Relaxed crystal structures

Be5CO5 (Imm2), relaxed in r2SCAN:
{"group": "Imm2", "cell": {"a": 2.634, "b": 29.496, "c": 3.853}, "sites": [["C", "2a", 0, 0, 0], ["C", "2b", 0.5, 0, 0.1826], ["Be", "4d", 0.5, 0.0451, 0.479], ["O", "4d", 0, 0.0445, 0.736], ["Be", "4d", 0, 0.0911, -0.0022], ["O", "4d", 0.5, 0.0922, 0.2455], ["Be", "4d", 0.5, 0.1368, 0.4953], ["O", "4d", 0, 0.1363, 0.7463], ["Be", "4d", 0, 0.1819, -0.0042], ["O", "4d", 0.5, 0.1822, 0.2467], ["Be", "4d", 0.5, 0.2274, 0.4955], ["O", "4d", 0, 0.2272, 0.7466]]}

Be5O5H (Cm), relaxed in r2SCAN:
{"group": "Cm", "cell": {"a": 8.451, "b": 9.904, "c": 4.367, "beta": 121.1}, "sites": [["Be", "2a", 0.391, 0, 0.391], ["O", "2a", 0.3874, 0, 0.7638], ["Be", "2a", 0.619, 0, 0.1199], ["O", "2a", 0.6225, 0, 0.4997], ["Be", "4b", 0.2953, 0.1411, 0.7959], ["O", "4b", 0.2949, 0.1348, 0.169], ["Be", "4b", 0.715, 0.1412, 0.7168], ["O", "4b", 0.7152, 0.135, 0.0914], ["Be", "4b", 0.1114, 0.219, 0.1122], ["O", "4b", 0.102, 0.2139, 0.4771], ["Be", "4b", 0.898, 0.2198, 0.3984], ["O", "4b", 0.9076, 0.2148, 0.7801], ["H", "2a", -0.0021, 0, 0.1988], ["H", "2a", 1.0098, 0, 0.0434]]}

Li5AsO5 (C2/m), relaxed in r2SCAN:
{"group": "C2/m", "cell": {"a": 9.285, "b": 3.88, "c": 5.571, "beta": 108.83}, "sites": [["Li", "2a", 0, 0, 0], ["Li", "4i", 0.2968, 0, 0.1696], ["Li", "4i", 0.3171, 0, 0.6375], ["As", "2c", 0, 0, 0.5], ["O", "2d", 0, 0.5, 0.5], ["O", "4i", 0.1384, 0, 0.334], ["O", "4i", 0.1516, 0, 0.8058]]}

Be5CO5 (Cm), relaxed in r2SCAN:
{"group": "Cm", "cell": {"a": 30.077, "b": 2.628, "c": 3.868, "beta": 96.1}, "sites": [["C", "2a", 0.011, 0, 0.011], ["C", "2a", 0.5028, 0, 0.1553], ["Be", "2a", 0.547, 0, 0.5145], ["O", "2a", 0.0475, 0, 0.7718], ["Be", "2a", 0.0957, 0, 0.0793], ["O", "2a", 0.5938, 0, 0.3233], ["Be", "2a", 0.6394, 0, 0.6114], ["O", "2a", 0.138, 0, 0.8602], ["Be", "2a", 0.1844, 0, 0.1499], ["O", "2a", 0.6829, 0, 0.3984], ["Be", "2a", 0.729, 0, 0.6869], ["O", "2a", 0.2275, 0, 0.9357], ["Be", "2a", 0.4513, 0, 0.3881], ["O", "2a", 0.9498, 0, 0.6131], ["Be", "2a", 0.9083, 0, 0.839], ["O", "2a", 0.4067, 0, 0.0849], ["Be", "2a", 0.3632, 0, 0.2998], ["O", "2a", 0.8616, 0, 0.548], ["Be", "2a", 0.8185, 0, 0.7619], ["O", "2a", 0.317, 0, 0.0107], ["Be", "2a", 0.2738, 0, 0.2246], ["O", "2a", 0.7723, 0, 0.4732]]}

Al5BO5 (P3), relaxed in r2SCAN:
{"group": "P3", "cell": {"a": 5.484, "c": 5.196}, "sites": [["Al", "1b", "1/3", "2/3", 0.99], ["Al", "1c", "2/3", "1/3", 0.0186], ["Al", "3d", 0.3282, -0.007, 0.5243], ["B", "1b", "1/3", "2/3", 0.3694], ["O", "1a", 0, 0, 0.5173], ["O", "1c", "2/3", "1/3", 0.3835], ["O", "3d", 0.4224, 0.0156, 0.8641]]}

Al5BO5 (R3), relaxed in r2SCAN:
{"group": "R3", "cell": {"a": 5.533, "c": 15.714}, "sites": [["B", "3a", 0, 0, 0], ["Al", "3a", 0, 0, 0.138], ["Al", "3a", 0, 0, 0.8705], ["Al", "9b", 0.358, 0.0065, 0.033], ["O", "3a", 0, 0, 0.3544], ["O", "3a", 0, 0, 0.6744], ["O", "9b", 0.3484, 0.0688, 0.1512]]}

Be5CO5 (Pmn21), relaxed in r2SCAN:
{"group": "Pmn2_1", "cell": {"a": 2.625, "b": 31.501, "c": 3.945}, "sites": [["C", "2a", 0, -0.0004, 0], ["C", "2a", 0.5, 0.9996, 0.8417], ["Be", "2a", 0, 0.8938, 1.1039], ["O", "2a", 0, 0.1007, 0.7921], ["Be", "2a", 0, 0.1397, 0.0582], ["O", "2a", 0, 0.8593, 0.8045], ["Be", "2a", 0, 0.8157, 0.056], ["O", "2a", 0, 0.1839, 0.8061], ["Be", "2a", 0, 0.2258, 0.0543], ["O", "2a", 0, 0.7741, 0.8054], ["Be", "2a", 0, 0.7319, 0.055], ["O", "2a", 0, 0.2681, 0.8055], ["Be", "2a", 0, 0.3102, 0.0548], ["O", "2a", 0, 0.6898, 0.8055], ["Be", "2a", 0, 0.6476, 0.0548], ["O", "2a", 0, 0.3524, 0.8055], ["Be", "2a", 0, 0.3946, 0.0548], ["O", "2a", 0, 0.6054, 0.8055], ["Be", "2a", 0, 0.5633, 0.0548], ["O", "2a", 0, 0.4368, 0.8055], ["Be", "2a", 0, 0.4789, 0.0548], ["O", "2a", 0, 0.5211, 0.8055]]}
